Relaxed point defects in Ag3Ge3Pb2P6 (I-43m)

Each is one defect in a periodic cell, named by the atoms that it adds and removes. Nearby atoms may have rearranged, and its site needn't be the most stable one. Unless it was free, the lattice is the bulk crystal's, which may come from another functional.

One Ag vacancy (Ag17Ge18P36Pb12), relaxed in r2SCAN:
83
Lattice="0 -10.6396 0 0 0 10.6396 -15.9594 15.9594 -15.9594" pbc="T T T"
Ge -15.932 10.649 -13.298
P -14.634 6.629 -12.05
P -14.519 12.014 -12.014
Ag -10.669 2.074 -10.645
Ge -13.287 5.32 -10.64
Ge -15.932 7.981 -10.63
Ag -10.669 8.565 -10.634
Ag -12.758 10.64 -10.64
Ge -15.932 13.298 -10.649
P -11.961 6.713 -9.291
P -14.519 9.265 -9.265
P -14.634 4.011 -9.23
Ag -10.669 10.634 -8.565
Pb -8.465 8.464 -8.464
Pb -12.786 2.211 -8.428
Ge -10.625 5.295 -7.97
Ge -15.932 10.63 -7.981
Pb -13.785 7.393 -7.393
P -9.311 1.301 -6.727
P -11.961 9.291 -6.713
P -12.036 4.045 -6.594
P -9.223 6.64 -6.64
P -14.634 12.05 -6.629
Ge -7.966 0 -5.32
Ge -10.625 2.669 -5.345
Ag -7.39 5.32 -5.32
Ge -10.625 7.97 -5.295
Ge -13.287 10.64 -5.32
P -6.627 1.406 -3.999
P -9.223 4 -4
P -12.036 6.594 -4.045
P -14.634 9.23 -4.011
P -9.311 -1.301 -3.913
P -11.961 1.348 -3.927
Ag -5.317 -5.321 -3.255
Pb -13.785 3.247 -3.247
Pb -7.493 -3.135 -3.135
Ge -5.314 0.002 -2.655
Ge -10.625 5.345 -2.669
Pb -8.465 2.175 -2.175
Pb -12.786 8.428 -2.211
Ag -10.669 10.645 -2.074
P -4.003 -4.005 -1.401
P -6.627 3.999 -1.406
P -6.719 -1.309 -1.309
P -3.906 1.314 -1.314
P -11.961 3.927 -1.348
P -9.311 6.727 -1.301
Ag -0.041 -8.577 0.011
Ge -2.655 -5.32 0
Ge -5.314 -2.655 0.002
Ag -0.041 -2.062 -0.011
Ag -8.596 0 0
Ag -2.061 0 0
Ge -5.314 2.655 -0.002
Ge -7.966 5.32 0
P -1.31 -3.928 1.32
P -3.906 -1.314 1.314
P -6.719 1.309 1.309
P -9.311 3.913 1.301
P -4.003 -6.635 1.401
P -6.627 -3.999 1.406
Ag -0.041 0.011 2.062
Pb -2.167 -8.447 2.193
Ge -5.314 -0.002 2.655
Pb -3.133 -3.145 3.145
Pb -7.493 3.135 3.135
Ag -5.317 -5.319 3.255
P -1.31 -1.32 3.928
P -1.37 -6.621 4.018
P -6.627 -1.406 3.999
P -4.003 1.401 4.005
Ag -3.243 -5.32 5.32
Ag -5.317 -3.255 5.319
Ge -2.655 0 5.32
Ag -5.317 3.255 5.321
P -1.37 -4.018 6.621
P -4.003 -1.401 6.635
P -1.31 -9.32 6.711
Pb -3.133 -7.495 7.495
Pb -2.167 -2.193 8.447
Ag -0.041 -0.011 8.577
P -1.31 -6.711 9.32
